Relaxed structures from a DFT study of As on In's site in InGaAs2 (P-4m2)

They can include metastable forms and reference structures, such as a clean host or a free molecule. Learned potentials proposed many of the starting structures, and made any amorphous part.

A periodic cell (As129Ga64In63, charge +2), relaxed in HSE06:
256
Lattice="-16.6389 0 11.8529 16.6389 0 11.8529 0 16.6389 -11.8529" pbc="T T T"
As -0.001 14.65 -10.349
In -0.001 8.334 -5.937
In -4.152 12.497 -5.946
In 0 12.494 -5.928
In 4.151 12.497 -5.946
As -0.001 6.253 -4.338
As -4.152 10.412 -4.348
As -0.001 10.41 -4.341
As 4.151 10.412 -4.348
As -8.333 14.56 -4.324
As -4.165 14.557 -4.328
As -0.001 14.56 -4.325
As 4.164 14.557 -4.328
As 8.332 14.56 -4.324
Ga -2.084 6.277 -2.981
Ga 2.083 6.277 -2.981
Ga -6.235 10.407 -2.972
Ga -2.08 10.414 -2.972
Ga 2.079 10.414 -2.971
Ga 6.234 10.408 -2.972
Ga -10.409 14.552 -2.952
Ga -6.25 14.559 -2.958
Ga -2.085 14.563 -2.957
Ga 2.084 14.563 -2.957
Ga 6.249 14.559 -2.958
Ga 10.408 14.552 -2.952
As -2.082 8.335 -1.597
As 2.081 8.335 -1.597
As -6.237 12.48 -1.596
As -2.08 12.483 -1.595
As 2.079 12.483 -1.595
As 6.236 12.48 -1.596
In -0.001 4.171 -0.06
As 0 0 0
In -4.183 4.183 0
In 4.182 4.183 0
In -8.32 8.32 0
In -4.164 8.33 -0.004
In -0.001 8.303 -0.006
In 4.163 8.33 -0.004
In 8.319 8.32 0
In -12.457 12.457 0
In -8.31 12.475 0.004
In -4.158 12.482 0
In 0 12.469 -0.001
In 4.157 12.481 0
In 8.309 12.475 0.004
In 12.456 12.457 0
As -0.001 1.99 1.504
As -4.196 2.1 1.595
As 4.195 2.1 1.595
As -8.328 6.24 1.599
As -0.001 6.203 1.593
As 4.167 6.25 1.596
As 8.327 6.24 1.599
As -4.168 6.25 1.596
As -12.472 10.39 1.596
As -8.312 10.4 1.599
As -4.16 10.403 1.596
As -0.001 10.383 1.594
As 4.159 10.403 1.596
As 8.311 10.4 1.599
As 12.47 10.39 1.596
As -12.444 14.54 1.595
As 12.443 14.54 1.595
As -8.305 14.558 1.597
As -4.157 14.56 1.595
As -0.001 14.554 1.591
As 4.156 14.56 1.595
As 8.304 14.558 1.597
Ga -2.141 2.032 2.953
Ga 2.14 2.031 2.954
Ga -10.408 6.235 2.972
Ga -6.251 6.244 2.965
Ga -2.088 6.231 2.952
Ga 2.087 6.231 2.952
Ga 6.25 6.244 2.965
Ga 10.407 6.235 2.972
Ga -14.552 10.409 2.952
Ga -10.389 10.396 2.965
Ga -6.232 10.405 2.972
Ga -2.081 10.39 2.958
Ga 2.08 10.39 2.958
Ga 6.231 10.405 2.972
Ga 10.388 10.396 2.965
Ga 14.551 10.409 2.952
Ga -14.498 14.608 2.953
Ga -10.363 14.555 2.981
Ga -6.226 14.56 2.971
Ga -2.077 14.555 2.957
Ga 2.076 14.555 2.957
Ga 6.225 14.559 2.971
Ga 10.362 14.556 2.981
Ga 14.497 14.608 2.954
As -2.087 0 4.35
As -2.057 4.13 4.294
As 2.056 4.13 4.294
As -6.247 4.164 4.336
As 6.246 4.164 4.336
As -10.398 8.318 4.332
As -6.242 8.321 4.332
As -2.08 8.307 4.324
As 2.079 8.307 4.324
As 6.241 8.321 4.332
As 10.397 8.318 4.332
As -14.583 12.51 4.294
As -10.393 12.476 4.336
As -6.228 12.488 4.348
As -2.083 12.475 4.328
As 2.081 12.475 4.328
As 6.227 12.487 4.348
As 10.392 12.476 4.336
As 14.582 12.51 4.294
As 2.086 0 4.35
In -8.334 0 5.937
In -4.186 0.001 5.944
In -0.001 0.001 5.946
In 4.185 0 5.944
In 8.333 0 5.937
In -4.152 4.143 5.908
In -0.001 4.146 5.925
In 4.151 4.143 5.907
In -12.497 4.152 5.946
In -8.328 4.161 5.934
In 8.327 4.161 5.934
In 12.496 4.152 5.946
In -12.479 8.328 5.919
In -8.32 8.32 5.927
In -4.161 8.312 5.919
In -0.001 8.306 5.916
In 4.16 8.312 5.919
In 8.319 8.32 5.926
In 12.478 8.328 5.919
In -8.312 12.479 5.934
In -4.143 12.488 5.946
In -0.001 12.454 5.909
In 4.142 12.488 5.946
In 8.311 12.479 5.934
As -8.333 2.079 7.529
As -4.165 2.082 7.525
As -0.001 2.08 7.529
As 4.164 2.082 7.525
As 8.332 2.079 7.529
As -12.476 6.247 7.517
As -8.319 6.242 7.521
As -4.152 6.228 7.506
As -0.001 6.23 7.512
As 4.151 6.227 7.505
As 8.317 6.242 7.521
As 12.475 6.247 7.517
As -8.321 10.398 7.521
As -4.164 10.393 7.517
As 0 10.387 7.515
As 4.163 10.393 7.517
As 8.32 10.398 7.521
As -0.001 14.553 7.503
As -12.51 2.057 7.559
As 12.509 2.057 7.559
As -4.13 14.583 7.559
As 4.129 14.583 7.559
Ga -14.609 2.142 8.899
Ga -10.409 2.088 8.901
Ga -6.25 2.081 8.895
Ga -2.085 2.077 8.896
Ga 2.084 2.076 8.896
Ga 6.249 2.081 8.895
Ga 10.408 2.088 8.901
Ga 14.607 2.142 8.9
Ga -6.235 6.232 8.881
Ga -2.08 6.226 8.882
Ga 2.079 6.226 8.882
Ga 6.234 6.232 8.881
Ga -10.396 6.251 8.888
Ga 10.395 6.251 8.888
Ga -6.244 10.389 8.888
Ga -2.084 10.363 8.872
Ga 2.083 10.363 8.872
Ga 6.243 10.389 8.888
Ga -2.032 14.498 8.899
Ga 2.03 14.498 8.899
As -10.437 0 10.26
As -6.257 0 10.259
As -2.086 0 10.262
As 2.085 0 10.262
As 6.256 0 10.259
As 10.436 0 10.261
As -14.54 4.196 10.258
As -10.39 4.168 10.257
As -6.237 4.16 10.257
As -2.08 4.157 10.258
As 2.079 4.157 10.258
As 6.236 4.16 10.257
As 10.389 4.168 10.257
As 14.539 4.196 10.258
As -10.4 8.328 10.254
As -6.24 8.312 10.254
As -2.082 8.305 10.256
As 2.081 8.305 10.256
As 6.239 8.312 10.254
As 10.399 8.328 10.254
As -2.1 12.444 10.258
As 2.099 12.444 10.258
As -6.25 12.471 10.257
As 6.249 12.471 10.257
In -4.164 8.31 11.849
In 0 8.337 11.847
In 4.163 8.31 11.849
In 0 12.469 11.793
In -12.469 0 11.913
In -8.337 0 11.859
In -4.17 0 11.854
In -0.001 0 11.853
In 4.169 0 11.854
In 8.336 0 11.859
In 12.468 0.001 11.913
In -8.31 4.164 11.857
In -4.158 4.158 11.853
In -0.001 4.17 11.852
In 4.157 4.158 11.853
In 8.309 4.164 11.857
As -8.305 2.082 13.45
As -4.157 2.08 13.448
As -0.001 2.086 13.444
As 4.156 2.08 13.448
As 8.304 2.082 13.45
As -4.16 6.237 13.449
As 4.159 6.237 13.449
As -0.001 6.256 13.446
As -0.001 10.437 13.445
Ga -10.364 2.084 14.834
Ga -6.226 2.08 14.824
Ga -2.077 2.085 14.81
Ga 2.076 2.085 14.81
Ga 6.225 2.08 14.824
Ga 10.362 2.084 14.834
Ga -2.081 6.25 14.811
Ga 2.08 6.25 14.811
As -10.387 0 16.191
As -6.23 0 16.194
As -2.08 0 16.177
As 2.078 0 16.177
As 6.229 0 16.194
As 10.386 0 16.191
As -6.228 4.152 16.2
As -2.083 4.165 16.181
As 2.081 4.164 16.181
As 6.227 4.152 16.201
As -2.08 8.333 16.177
As 2.079 8.333 16.177
In -4.146 0.001 17.781
In -0.001 0.001 17.76
In 4.145 0 17.781
In -0.001 4.186 17.762
As -0.001 2.087 19.356
As -1.989 0.001 22.202
As 1.989 0 22.201

A periodic cell (As129Ga64In63, charge +1, net moment 1 μB), relaxed in HSE06:
256
Lattice="-16.6389 0 11.8529 16.6389 0 11.8529 0 16.6389 -11.8529" pbc="T T T"
As 0 14.609 -10.286
In -0.001 8.328 -5.931
In -4.156 12.487 -5.934
In 0 12.487 -5.925
In 4.155 12.487 -5.934
As 0 6.247 -4.335
As -4.157 10.405 -4.338
As 0 10.404 -4.335
As 4.156 10.405 -4.338
As -8.328 14.56 -4.327
As -4.163 14.558 -4.327
As 0 14.559 -4.325
As 4.162 14.558 -4.327
As 8.327 14.56 -4.327
Ga -2.082 6.258 -2.972
Ga 2.081 6.258 -2.972
Ga -6.238 10.403 -2.966
Ga -2.08 10.406 -2.966
Ga 2.079 10.406 -2.966
Ga 6.237 10.403 -2.966
Ga -10.406 14.557 -2.957
Ga -6.246 14.559 -2.959
Ga -2.083 14.561 -2.958
Ga 2.082 14.561 -2.958
Ga 6.245 14.559 -2.959
Ga 10.405 14.557 -2.957
As -2.081 8.326 -1.595
As 2.08 8.326 -1.595
As -6.239 12.48 -1.594
As -2.08 12.481 -1.594
As 2.079 12.481 -1.594
As 6.238 12.48 -1.594
As -0.001 0.001 0
In -4.172 4.172 0
In 0 4.153 -0.03
In 4.171 4.172 0
In -8.32 8.32 0
In -4.162 8.324 -0.002
In 0 8.306 -0.002
In 4.161 8.324 -0.002
In 8.319 8.32 0
In -12.468 12.469 0
In -8.316 12.478 0.003
In -4.16 12.48 0
In 0 12.473 0
In 4.159 12.48 0
In 8.315 12.478 0.003
In 12.468 12.469 0.001
As 0 2.031 1.566
As -4.176 2.09 1.595
As 4.176 2.09 1.595
As -8.323 6.241 1.597
As -4.164 6.245 1.596
As 0 6.213 1.593
As 4.163 6.245 1.596
As 8.322 6.241 1.597
As -12.476 10.396 1.596
As -8.317 10.4 1.597
As -4.161 10.401 1.595
As 0 10.388 1.594
As 4.16 10.401 1.595
As 8.316 10.4 1.597
As 12.475 10.396 1.596
As -12.464 14.55 1.596
As -8.314 14.559 1.596
As -4.159 14.56 1.595
As 0 14.556 1.592
As 4.158 14.56 1.595
As 8.313 14.559 1.596
As 12.463 14.55 1.596
Ga -6.257 2.082 2.973
Ga -2.114 2.054 2.964
Ga 2.113 2.054 2.964
Ga 6.257 2.082 2.973
Ga -10.403 6.239 2.967
Ga -6.245 6.242 2.965
Ga -2.083 6.234 2.958
Ga 2.082 6.234 2.958
Ga 6.244 6.242 2.965
Ga 10.402 6.239 2.967
Ga -14.557 10.406 2.958
Ga -10.395 10.399 2.965
Ga -6.237 10.402 2.967
Ga -2.081 10.394 2.96
Ga 2.08 10.394 2.96
Ga 6.236 10.402 2.967
Ga 10.394 10.399 2.965
Ga 14.556 10.406 2.958
Ga -14.526 14.586 2.965
Ga -10.383 14.559 2.973
Ga -6.234 14.56 2.967
Ga -2.079 14.557 2.959
Ga 2.078 14.557 2.959
Ga 6.233 14.56 2.967
Ga 10.382 14.559 2.973
Ga 14.525 14.586 2.965
As -2.085 0 4.347
As 2.084 0 4.347
As -2.069 4.145 4.315
As 2.068 4.145 4.315
As -6.243 4.162 4.334
As 6.242 4.162 4.334
As -10.399 8.32 4.332
As -6.241 8.321 4.332
As -2.08 8.312 4.328
As 2.079 8.312 4.328
As 6.24 8.321 4.332
As 10.398 8.32 4.332
As -14.571 12.494 4.315
As -10.397 12.479 4.334
As -6.235 12.483 4.339
As -2.082 12.477 4.328
As 2.081 12.477 4.328
As 6.234 12.483 4.339
As 10.396 12.479 4.334
As 14.57 12.494 4.315
In -8.327 0.001 5.932
In -4.175 0.001 5.939
In 0 0.001 5.941
In 4.174 0.001 5.939
In 8.326 0.001 5.932
In -12.487 4.157 5.934
In -8.324 4.16 5.931
In -4.156 4.153 5.919
In 0 4.153 5.927
In 4.155 4.153 5.919
In 8.323 4.16 5.931
In 12.486 4.157 5.934
In -12.48 8.324 5.923
In -8.32 8.32 5.927
In -4.16 8.316 5.923
In 0 8.313 5.921
In 4.159 8.316 5.923
In 8.319 8.32 5.927
In 12.479 8.324 5.923
In -8.316 12.48 5.93
In -4.153 12.484 5.935
In 0 12.465 5.914
In 4.152 12.484 5.935
In 8.315 12.48 5.931
As -12.494 2.069 7.538
As -8.328 2.08 7.526
As -4.163 2.082 7.526
As 0 2.081 7.528
As 4.162 2.082 7.526
As 8.326 2.08 7.526
As 12.493 2.069 7.538
As -12.479 6.243 7.52
As -8.32 6.241 7.522
As -4.157 6.235 7.515
As 0 6.236 7.518
As 4.156 6.235 7.515
As 8.319 6.241 7.522
As 12.478 6.243 7.52
As -8.32 10.399 7.522
As -4.161 10.397 7.52
As 0 10.394 7.518
As 4.16 10.397 7.52
As 8.319 10.399 7.522
As -4.145 14.571 7.539
As -0.001 14.555 7.507
As 4.144 14.571 7.539
Ga -14.586 2.114 8.889
Ga -10.406 2.084 8.896
Ga -6.246 2.081 8.894
Ga -2.083 2.079 8.895
Ga 2.082 2.079 8.895
Ga 6.245 2.081 8.894
Ga 10.405 2.083 8.896
Ga 14.585 2.114 8.889
Ga -10.398 6.245 8.889
Ga -6.238 6.237 8.886
Ga -2.08 6.234 8.887
Ga 2.079 6.234 8.887
Ga 6.237 6.237 8.886
Ga 10.397 6.245 8.889
Ga -6.242 10.395 8.889
Ga -2.082 10.383 8.881
Ga 2.081 10.383 8.881
Ga 6.241 10.395 8.889
Ga -2.054 14.527 8.89
Ga 2.053 14.527 8.89
As -10.427 0.001 10.261
As -6.252 0.001 10.26
As -2.084 0.001 10.261
As 2.083 0.001 10.261
As 6.251 0.001 10.26
As 10.426 0.001 10.261
As -14.55 4.177 10.258
As -10.395 4.164 10.258
As -6.239 4.161 10.258
As -2.08 4.16 10.259
As 2.079 4.16 10.259
As 6.238 4.161 10.258
As 10.395 4.164 10.258
As 14.549 4.177 10.258
As -10.399 8.323 10.256
As -6.24 8.317 10.256
As -2.081 8.315 10.257
As 2.08 8.315 10.257
As 6.239 8.317 10.256
As 10.398 8.323 10.257
As -6.244 12.476 10.258
As -2.09 12.464 10.258
As 2.089 12.464 10.258
As 6.243 12.476 10.258
In 0 12.488 11.824
In -12.487 0.001 11.883
In -8.334 0.001 11.856
In -4.167 0.001 11.854
In 0 0.001 11.853
In 4.166 0.001 11.854
In 8.333 0.001 11.856
In 12.486 0.001 11.883
In -8.316 4.163 11.856
In -4.16 4.16 11.853
In 0 4.167 11.853
In 4.159 4.16 11.853
In 8.315 4.163 11.856
In -4.162 8.316 11.851
In 0 8.334 11.851
In 4.161 8.316 11.851
As -8.314 2.081 13.449
As -4.159 2.081 13.448
As 0 2.084 13.445
As 4.158 2.081 13.448
As 8.313 2.081 13.449
As -4.16 6.24 13.448
As 4.159 6.24 13.448
As 0 6.252 13.447
As -0.001 10.427 13.445
Ga -6.234 2.081 14.82
Ga -2.079 2.083 14.812
Ga 2.078 2.083 14.812
Ga 6.233 2.081 14.82
Ga -2.081 6.246 14.813
Ga 2.08 6.246 14.813
As -10.394 0.001 16.189
As -6.236 0.001 16.189
As -2.081 0.001 16.179
As 2.08 0.001 16.179
As 6.235 0.001 16.189
As 10.393 0.001 16.189
As -6.235 4.157 16.191
As -2.082 4.163 16.181
As 2.081 4.163 16.181
As 6.234 4.157 16.191
As -2.08 8.328 16.181
As 2.079 8.328 16.181
In -4.153 0.001 17.779
In -0.001 0.001 17.766
In 4.152 0.001 17.779
In 0 4.175 17.767
As -0.001 2.085 19.36
As -2.031 0.001 22.14
As 2.03 0.001 22.14

A periodic cell (As129Ga64In63, charge +2), relaxed in DD-r2SCAN (8% exact exchange):
256
Lattice="-16.578 0 11.8196 16.578 0 11.8196 0 16.578 -11.8196" pbc="T T T"
As -0.001 14.593 -10.314
In -0.001 8.303 -5.92
In -0.001 12.447 -5.911
In -4.137 12.451 -5.929
In 4.135 12.451 -5.929
As -0.001 6.23 -4.321
As -4.137 10.374 -4.332
As -0.001 10.371 -4.325
As 4.136 10.374 -4.332
As -8.303 14.507 -4.308
As -4.15 14.504 -4.312
As -0.001 14.507 -4.309
As 4.148 14.504 -4.312
As 8.301 14.507 -4.308
Ga -2.077 6.253 -2.972
Ga 2.075 6.253 -2.972
Ga -6.212 10.369 -2.964
Ga -2.073 10.376 -2.963
Ga 2.071 10.376 -2.963
Ga 6.211 10.369 -2.964
Ga 6.225 14.505 -2.95
Ga -10.371 14.498 -2.944
Ga -6.227 14.505 -2.95
Ga -2.078 14.51 -2.949
Ga 2.076 14.51 -2.949
Ga 10.369 14.498 -2.944
As -2.075 8.304 -1.596
As 2.073 8.304 -1.596
As -6.214 12.434 -1.595
As -2.072 12.437 -1.594
As 2.071 12.437 -1.594
As 6.212 12.434 -1.595
In -0.001 4.156 -0.059
As -0.001 0 0
In -4.168 4.168 0
In 4.167 4.168 0
In -8.29 8.289 0
In -4.15 8.299 -0.004
In -0.001 8.273 -0.006
In 4.148 8.299 -0.004
In 8.288 8.289 0
In -12.411 12.411 0
In -8.28 12.429 0.004
In -4.143 12.436 0
In -0.001 12.424 -0.001
In 4.142 12.436 0
In 8.278 12.429 0.004
In 12.41 12.411 0
As -0.001 1.986 1.505
As -4.181 2.092 1.594
As 4.18 2.092 1.594
As -8.298 6.217 1.599
As -4.154 6.227 1.595
As -0.001 6.181 1.592
As 4.152 6.227 1.595
As 8.296 6.217 1.599
As -0.001 10.345 1.593
As -12.426 10.351 1.595
As -8.281 10.361 1.599
As -4.145 10.365 1.595
As 4.143 10.365 1.595
As 8.28 10.361 1.599
As 12.424 10.351 1.595
As -12.398 14.486 1.594
As -8.275 14.504 1.597
As -4.142 14.507 1.595
As -0.001 14.5 1.59
As 4.14 14.507 1.595
As 8.273 14.504 1.597
As 12.397 14.486 1.594
Ga -2.133 2.024 2.945
Ga 2.132 2.024 2.945
Ga -2.081 6.208 2.944
Ga 2.079 6.208 2.944
Ga -14.499 10.37 2.944
Ga 14.497 10.37 2.944
Ga -2.069 14.501 2.949
Ga 2.067 14.501 2.949
Ga -14.446 14.554 2.945
Ga 14.445 14.554 2.945
Ga -10.37 6.212 2.964
Ga -6.229 6.221 2.957
Ga 6.227 6.221 2.957
Ga 10.368 6.212 2.964
Ga -10.351 10.357 2.957
Ga -6.21 10.367 2.964
Ga -2.074 10.352 2.95
Ga 2.072 10.352 2.95
Ga 6.208 10.367 2.964
Ga 10.349 10.357 2.957
Ga -10.326 14.502 2.973
Ga -6.203 14.506 2.963
Ga 6.202 14.506 2.963
Ga 10.324 14.502 2.973
As -2.08 0 4.333
As 2.078 0 4.333
As -6.224 4.148 4.32
As -2.05 4.114 4.278
As 2.048 4.114 4.278
As 6.222 4.148 4.32
As -10.36 8.288 4.316
As -6.219 8.291 4.316
As -2.072 8.276 4.309
As 2.071 8.276 4.309
As 6.218 8.291 4.316
As 10.359 8.288 4.316
As -10.356 12.43 4.32
As -6.205 12.442 4.332
As -2.075 12.429 4.312
As 2.074 12.429 4.312
As 6.203 12.442 4.332
As 10.354 12.43 4.32
As -14.53 12.464 4.278
As 14.528 12.464 4.278
In -8.303 0 5.92
In -4.171 0 5.927
In -0.001 0 5.929
In 4.169 0 5.927
In 8.302 0 5.92
In -12.452 4.136 5.929
In -8.297 4.145 5.918
In -4.137 4.127 5.891
In -0.001 4.131 5.909
In 4.135 4.127 5.891
In 8.296 4.145 5.918
In 12.45 4.136 5.929
In -12.434 8.297 5.902
In -8.29 8.289 5.91
In -4.146 8.282 5.902
In -0.001 8.276 5.9
In 4.144 8.282 5.902
In 8.288 8.289 5.91
In 12.432 8.297 5.902
In -8.282 12.433 5.918
In -4.128 12.442 5.929
In -0.001 12.408 5.893
In 4.126 12.442 5.929
In 8.281 12.433 5.918
As -12.465 2.049 7.542
As 12.463 2.049 7.542
As -8.303 2.072 7.511
As -4.15 2.074 7.508
As -0.001 2.071 7.511
As 4.148 2.074 7.508
As 8.301 2.072 7.511
As -12.431 6.223 7.5
As -8.288 6.219 7.504
As -4.137 6.204 7.488
As -0.001 6.207 7.495
As 4.135 6.204 7.488
As 8.287 6.219 7.504
As 12.429 6.223 7.5
As -0.001 10.348 7.498
As -8.291 10.36 7.504
As -4.149 10.355 7.5
As 4.147 10.355 7.5
As 8.29 10.36 7.504
As -4.115 14.529 7.542
As -0.001 14.499 7.487
As 4.113 14.529 7.542
Ga -2.077 10.325 8.847
Ga 2.075 10.325 8.847
Ga -14.555 2.132 8.875
Ga -10.371 2.08 8.876
Ga -6.227 2.073 8.87
Ga -2.078 2.068 8.871
Ga 2.076 2.068 8.871
Ga 6.225 2.073 8.87
Ga 10.369 2.08 8.876
Ga 14.553 2.132 8.875
Ga -10.358 6.228 8.863
Ga -6.212 6.209 8.856
Ga -2.073 6.203 8.857
Ga 2.071 6.203 8.857
Ga 6.211 6.209 8.856
Ga 10.356 6.228 8.863
Ga -6.222 10.35 8.863
Ga 6.22 10.35 8.863
Ga -2.025 14.446 8.875
Ga 2.023 14.446 8.875
As -10.398 0 10.228
As -6.234 0 10.227
As -2.078 0 10.23
As 2.077 0 10.23
As 6.232 0 10.227
As 10.396 0 10.228
As -6.214 4.144 10.225
As -2.072 4.141 10.225
As 2.071 4.141 10.225
As 6.212 4.144 10.225
As -14.487 4.18 10.226
As -10.352 4.153 10.225
As 10.35 4.153 10.225
As 14.485 4.18 10.226
As -10.362 8.297 10.221
As -6.218 8.281 10.221
As -2.075 8.274 10.223
As 2.073 8.274 10.223
As 6.216 8.281 10.221
As 10.36 8.297 10.221
As -6.228 12.425 10.225
As -2.093 12.398 10.226
As 2.091 12.398 10.226
As 6.226 12.425 10.225
In -8.306 0 11.826
In -4.155 0 11.821
In -0.001 0 11.82
In 4.154 0 11.821
In 8.305 0 11.826
In -8.28 4.149 11.824
In -4.143 4.143 11.82
In 4.142 4.142 11.82
In 8.278 4.149 11.824
In -0.001 4.155 11.819
In -4.149 8.279 11.816
In -0.001 8.306 11.813
In 4.148 8.279 11.816
In -0.001 12.422 11.761
In -12.422 0 11.879
In 12.421 0 11.879
As -8.275 2.074 13.416
As -4.142 2.072 13.414
As -0.001 2.078 13.41
As 4.14 2.072 13.414
As 8.273 2.074 13.416
As -4.145 6.213 13.415
As -0.001 6.233 13.413
As 4.143 6.213 13.415
As -0.001 10.397 13.412
Ga -10.326 2.076 14.792
Ga -6.203 2.072 14.783
Ga -2.069 2.077 14.769
Ga 2.068 2.077 14.769
Ga 6.202 2.072 14.783
Ga 10.324 2.076 14.792
Ga -2.074 6.226 14.77
Ga 2.072 6.226 14.77
As -10.349 0 16.141
As -6.208 0 16.145
As -2.072 0 16.129
As 2.07 0 16.129
As 6.206 0 16.145
As 10.347 0 16.141
As -2.075 4.149 16.132
As 2.074 4.149 16.132
As -2.072 8.302 16.128
As 2.071 8.302 16.128
As -6.205 4.136 16.152
As 6.203 4.136 16.152
In -4.132 0 17.731
In -0.001 0 17.711
In 4.13 0 17.731
In -0.001 4.17 17.713
As -0.001 2.079 19.306
As -1.986 0 22.134
As 1.985 0 22.134
